Relaxed structures from a DFT study of these cases:
- bulk polar (Pca21) Hf0.5Zr0.5O2; ordered alloy, stress-free
- bulk bcc W; stress-free
- a shorted capacitor of polar (Pca21) Hf0.5Zr0.5O2 (001) between W(110) electrodes; 8 cation planes thick, ordered alloy, bcc W strained to fit the film, abrupt single-domain model

They can include metastable forms, forms that only their symmetry keeps from distorting, and reference structures, such as a clean host or a free molecule. Many lattices were held, and may come from another functional. Learned potentials proposed many of the starting structures, and made any amorphous part.

A periodic stack of film and electrode (6 Al, 21 Hf, 93 O, 55 W and 21 Zr atoms), relaxed in r2SCAN+rVV10 with its third lattice vector free:
196
Lattice="5.2453 0 0 0.0046 15.1053 0 0.0838 -2.4686 31.253" pbc="T T T"
Hf 5.128 10.013 0.056
O 0.786 6.596 0.594
O 3.41 10.987 0.627
O 3.403 0.927 0.654
O 0.782 1.535 0.755
O 3.472 5.964 0.777
O 0.844 11.604 0.802
O 1.427 8.967 1.091
O 4.036 13.594 1.13
O 1.398 14.081 1.148
O 4.026 3.514 1.175
O 1.382 4.02 1.172
O 4.06 8.603 1.182
Zr 2.792 -0.059 2.444
Hf 0.177 7.589 2.435
Zr 2.774 10.009 2.448
Hf 0.182 2.597 2.471
Zr 2.807 4.909 2.502
Hf 0.184 12.697 2.47
O 1.936 6.639 3.136
O 4.562 0.918 3.194
O 1.941 1.626 3.193
O 4.572 5.941 3.222
O 4.551 10.989 3.151
O 1.928 11.69 3.201
O 3.878 3.566 3.741
O 1.228 3.967 3.737
O 3.843 8.624 3.69
O 1.195 8.989 3.663
O 3.861 13.662 3.702
O 1.226 14.055 3.712
Hf 5.083 -0.095 4.995
Zr 2.464 2.586 5.026
Hf 5.092 4.931 5.018
Zr 2.471 7.625 4.977
Hf 5.084 9.977 4.964
Zr 2.467 12.672 5.004
O 3.331 0.88 5.698
O 0.696 1.6 5.723
O 3.326 5.911 5.683
O 0.707 6.631 5.7
O 3.331 10.946 5.655
O 0.691 11.678 5.685
O 4.046 8.599 6.226
O 1.401 9.006 6.219
O 4.038 3.567 6.278
O 1.394 3.966 6.274
O 4.043 13.639 6.255
O 1.395 14.047 6.251
Zr 2.801 -0.094 7.538
Hf 0.178 2.604 7.541
Zr 2.801 4.952 7.54
Hf 0.182 7.649 7.506
Zr 2.807 9.991 7.509
Hf 0.188 12.674 7.519
O 4.564 0.91 8.245
O 1.938 1.63 8.225
O 4.572 5.945 8.236
O 1.94 6.668 8.197
O 4.589 10.958 8.182
O 1.965 11.724 8.159
O 3.869 3.578 8.809
O 1.225 3.976 8.807
O 3.879 8.604 8.756
O 1.232 9.014 8.767
O 3.882 13.643 8.792
O 1.239 14.054 8.782
Zr 2.475 7.642 10.037
Hf 5.085 9.983 10.033
Hf 5.093 -0.107 10.054
Zr 2.457 2.596 10.071
Hf 5.077 4.938 10.06
Zr 2.463 12.658 10.06
O 3.284 10.895 10.621
O 3.333 0.885 10.748
O 3.321 5.911 10.745
O 0.656 11.727 10.655
O 0.693 1.604 10.786
O 0.707 6.631 10.752
O 1.384 3.97 11.34
O 4.031 8.584 11.282
O 1.396 9.007 11.301
O 4.043 13.64 11.33
O 1.387 14.062 11.306
O 4.029 3.569 11.35
Hf 0.191 7.648 12.543
Zr 2.811 -0.092 12.575
Hf 0.17 2.612 12.601
Zr 2.786 4.946 12.597
Zr 2.827 10 12.557
Hf 0.212 12.668 12.573
O 4.682 10.848 13.012
O 2.069 11.834 12.997
O 4.559 0.929 13.34
O 1.948 1.646 13.282
O 4.572 5.94 13.293
O 1.93 6.652 13.283
O 1.272 -0.996 13.828
O 3.919 8.553 13.798
O 1.259 9.005 13.826
O 3.857 3.593 13.905
O 1.21 3.974 13.885
O 3.914 13.655 13.855
Hf 5.074 9.97 14.989
Zr 2.477 12.652 15.016
Hf 5.103 -0.119 15.129
Zr 2.445 2.553 15.114
Hf 5.061 5.007 15.101
Zr 2.479 7.673 15.101
O 3.145 10.753 15.222
O 0.503 11.873 15.191
O 3.287 0.813 15.836
O 0.634 1.65 15.835
O 3.266 5.905 15.812
O 0.658 6.725 15.834
O 3.978 8.642 16.329
O 1.361 -1.087 16.354
O 1.293 4.013 16.41
O 1.399 9.085 16.395
O 4.015 13.549 16.421
O 3.921 3.592 16.475
Al 0.233 12.411 16.921
Al 2.869 10.162 17.011
Al 2.804 -0.324 17.193
Al 0.116 2.747 17.223
Al 2.702 4.873 17.208
Al 0.182 7.902 17.178
O 4.553 10.884 17.444
O 1.901 11.651 17.381
O 0.361 13.092 18.575
W 4.46 10.142 19.448
W 1.74 11.666 19.478
W 0.262 4.793 19.613
W 2.679 6.125 19.629
W 1.206 -0.554 19.709
W 3.519 0.732 19.651
W 0.695 2.057 19.67
W 3.135 3.423 19.662
W 5.022 7.518 19.7
W 2.179 8.901 19.67
W 3.967 12.997 19.766
W 2.574 -1.387 21.816
W 4.991 0.003 21.83
W 4.527 2.755 21.828
W 1.674 4.126 21.81
W 4.067 5.484 21.82
W 1.195 6.848 21.843
W 3.565 8.236 21.823
W 0.713 9.62 21.776
W 3.085 10.951 21.806
W 0.208 12.314 21.796
W 2.157 1.392 21.863
W 1.177 -0.708 24.022
W 3.565 0.686 24.026
W 0.711 2.069 24.031
W 2.624 6.167 24.036
W 5.012 7.551 24.032
W 2.14 8.916 24.039
W 4.526 10.285 24.023
W 1.674 11.655 24.016
W 4.054 13.032 24.034
W 3.089 3.441 24.054
W 0.229 4.794 24.051
W 2.599 -1.402 26.218
W 5.015 -0.01 26.212
W 2.134 1.356 26.214
W 1.176 6.835 26.242
W 3.561 8.217 26.243
W 4.505 2.747 26.257
W 1.652 4.129 26.267
W 4.038 5.461 26.288
W 0.717 9.633 26.268
W 3.094 10.98 26.253
W 0.222 12.343 26.271
W 3.528 0.576 28.305
W 0.769 2.088 28.312
W 2.233 8.87 28.305
W 4.003 -1.992 28.363
W 5.067 7.564 28.373
W 1.1 -0.71 28.48
W 3.1 3.334 28.509
W 0.14 4.654 28.522
W 2.576 6.035 28.477
W 4.521 10.197 28.523
W 1.646 11.766 28.474
O 1.473 7.51 29.732
O 4.319 6.237 29.834
O 3.468 11.721 29.841
O 0.781 0.864 30
O 3.393 1.755 30.024
O 0.688 10.896 30.085
Zr 2.508 0.124 31.181
Hf 5.141 2.429 31.173
Zr 2.64 5.051 31.243
Zr 2.533 10.183 31.164
Hf 5.173 12.566 31.207

A periodic stack of film and electrode (6 Al, 21 Hf, 93 O, 55 W and 21 Zr atoms), relaxed in r2SCAN+rVV10 with its third lattice vector free:
196
Lattice="5.2453 0 0 0.0046 15.1053 0 -1.5616 -3.0614 31.4594" pbc="T T T"
Al 2.463 2.194 0.05
O 2.972 5.981 0.406
Al 4.939 10.628 0.381
Al 5.056 14.997 0.395
O 0.374 6.598 0.588
Al 2.399 12.732 0.611
O 3.634 1.063 0.786
O 3.37 11.274 0.784
O 0.905 11.695 1.006
O 4.444 4.012 1.117
O 1.828 3.368 1.22
O 1.882 8.596 1.181
O 4.558 9.168 1.235
O 3.967 13.71 1.24
O 1.341 14.181 1.187
Zr 2.775 4.94 2.319
Hf 0.17 2.758 2.402
Hf 0.194 7.73 2.393
Zr 2.817 9.991 2.37
Zr 2.842 0.015 2.578
Hf 0.168 12.743 2.643
O 4.449 6.06 3.148
O 4.611 0.998 3.183
O 1.863 1.626 3.193
O 1.846 6.606 3.157
O 4.518 11.112 3.327
O 1.961 11.764 3.262
O 3.838 3.616 3.619
O 1.183 4.044 3.634
O 3.861 8.662 3.664
O 1.221 9.083 3.668
O 3.88 13.767 3.802
O 1.247 14.112 3.782
Hf -0.184 5.062 4.903
Zr 2.463 7.661 4.912
Hf -0.122 -0.009 5.038
Zr 2.465 2.667 4.968
Hf -0.146 10.017 4.994
Zr 2.499 12.687 5.049
O 3.341 0.967 5.672
O 0.727 1.676 5.727
O 3.33 5.994 5.676
O 0.699 6.686 5.699
O 3.374 11.016 5.77
O 0.724 11.705 5.756
O 4.058 3.653 6.189
O 1.409 4.044 6.201
O 4.054 8.65 6.236
O 1.426 9.036 6.229
O 4.081 13.726 6.291
O 1.426 14.092 6.28
Zr 2.809 -0.014 7.531
Hf 0.18 2.698 7.491
Zr 2.801 5.024 7.491
Hf 0.192 7.701 7.503
Zr 2.811 10.021 7.53
Hf 0.191 12.723 7.542
O 4.579 0.988 8.223
O 1.941 1.705 8.196
O 4.571 6.012 8.22
O 1.942 6.722 8.214
O 1.955 11.749 8.228
O 4.572 11.037 8.273
O 3.869 3.65 8.752
O 1.226 4.048 8.76
O 3.881 8.662 8.792
O 1.23 9.065 8.795
O 3.875 13.719 8.798
O 1.237 14.105 8.795
Hf -0.155 -0.033 10.036
Zr 2.47 2.665 10.025
Hf -0.156 5.015 10.026
Zr 2.465 7.696 10.059
Hf -0.157 10.025 10.062
Zr 2.477 12.716 10.054
O 3.323 0.942 10.719
O 0.699 1.672 10.735
O 3.321 5.97 10.715
O 0.695 11.737 10.749
O 0.696 6.707 10.762
O 3.328 10.996 10.752
O 1.396 -1.006 11.315
O 4.041 3.637 11.298
O 1.401 4.036 11.292
O 4.041 8.653 11.339
O 4.05 13.704 11.318
O 1.397 9.069 11.351
Hf 0.185 2.669 12.535
Zr 2.807 -0.032 12.558
Zr 2.803 5.023 12.562
Hf 0.202 7.706 12.594
Zr 2.825 10.048 12.603
Hf 0.19 12.724 12.562
O 4.581 0.961 13.247
O 1.945 1.7 13.214
O -0.634 5.962 13.224
O 1.985 6.764 13.234
O -0.626 10.991 13.249
O 1.982 11.801 13.207
O 1.227 -0.986 13.848
O 1.241 4.034 13.823
O 3.882 13.69 13.843
O 3.886 3.617 13.85
O 3.914 8.643 13.884
O 1.268 9.093 13.926
Hf -0.197 -0.038 15.075
Zr 2.455 2.606 15.06
Hf -0.172 4.97 15.05
Zr 2.466 7.717 15.133
Hf -0.171 10.043 15.122
Zr 2.426 12.767 15.087
O 3.277 11.002 15.629
O 3.257 0.871 15.682
O 3.334 5.955 15.661
O 0.678 6.73 15.681
O 0.674 11.777 15.674
O 0.649 1.666 15.768
O 3.994 -1.441 16.406
O 1.288 -0.933 16.423
O 3.966 3.658 16.443
O 1.366 3.95 16.354
O 3.965 8.74 16.437
O 1.327 9.017 16.585
Hf 0.042 7.571 17.535
Hf 0.15 2.679 17.554
Zr 2.715 5.015 17.582
Zr 2.778 10.209 17.571
Hf 0.196 12.755 17.589
Zr 2.841 -0.194 17.661
O 2.145 12.139 17.935
O 0.784 5.737 18.041
O -0.48 10.881 17.976
O 4.119 1.267 18.129
O 3.364 6.888 18.07
O 1.483 1.321 18.513
W 0.742 5.432 20.037
W -0.336 10.879 20.028
W 2.152 12.363 20.016
W 3.214 6.882 20.079
W -0.774 -1.411 20.205
W 1.559 -0.048 20.187
W 4.079 1.34 20.178
W 1.347 2.731 20.173
W 3.665 4.077 20.216
W 0.279 8.235 20.349
W 2.605 9.571 20.342
W 0.712 -2.113 22.339
W 2.172 4.787 22.34
W 3.088 -0.727 22.355
W 0.249 0.653 22.363
W 2.638 2.015 22.366
W -0.198 3.406 22.352
W -0.693 6.134 22.372
W 1.678 7.478 22.391
W 4.058 8.907 22.405
W 1.195 10.32 22.393
W 3.579 11.661 22.368
W -0.7 -1.394 24.582
W 1.688 -0.031 24.568
W -1.17 1.344 24.576
W 1.212 2.706 24.561
W 3.589 4.071 24.558
W 0.723 5.442 24.562
W 3.11 6.832 24.572
W 0.243 8.222 24.576
W 2.616 9.6 24.578
W -0.239 10.974 24.582
W 2.162 12.354 24.574
W 0.74 -2.037 26.793
W 3.14 -0.69 26.781
W 0.256 0.656 26.798
W 2.628 2.025 26.796
W -0.229 3.397 26.798
W 2.147 4.733 26.758
W -0.716 6.138 26.75
W 1.669 7.536 26.771
W -1.175 8.93 26.823
W 1.212 10.307 26.809
W 3.614 11.693 26.809
W 3.034 6.724 28.807
W 2.218 -2.672 28.91
W -1.16 1.344 28.937
W 0.721 5.448 28.899
W 0.201 8.182 28.92
W 1.712 -0.024 28.963
W 1.215 2.736 28.994
W 3.609 4.091 28.972
W 2.545 9.626 28.965
W -0.136 11.124 28.959
W -0.611 -1.279 29.194
O 3.665 8.108 30.145
O 3.329 11.132 30.219
O 0.796 9.705 30.258
O -0.688 -1.778 31.232
Al 3.014 2.265 31.389
Al 0.328 4.261 31.413
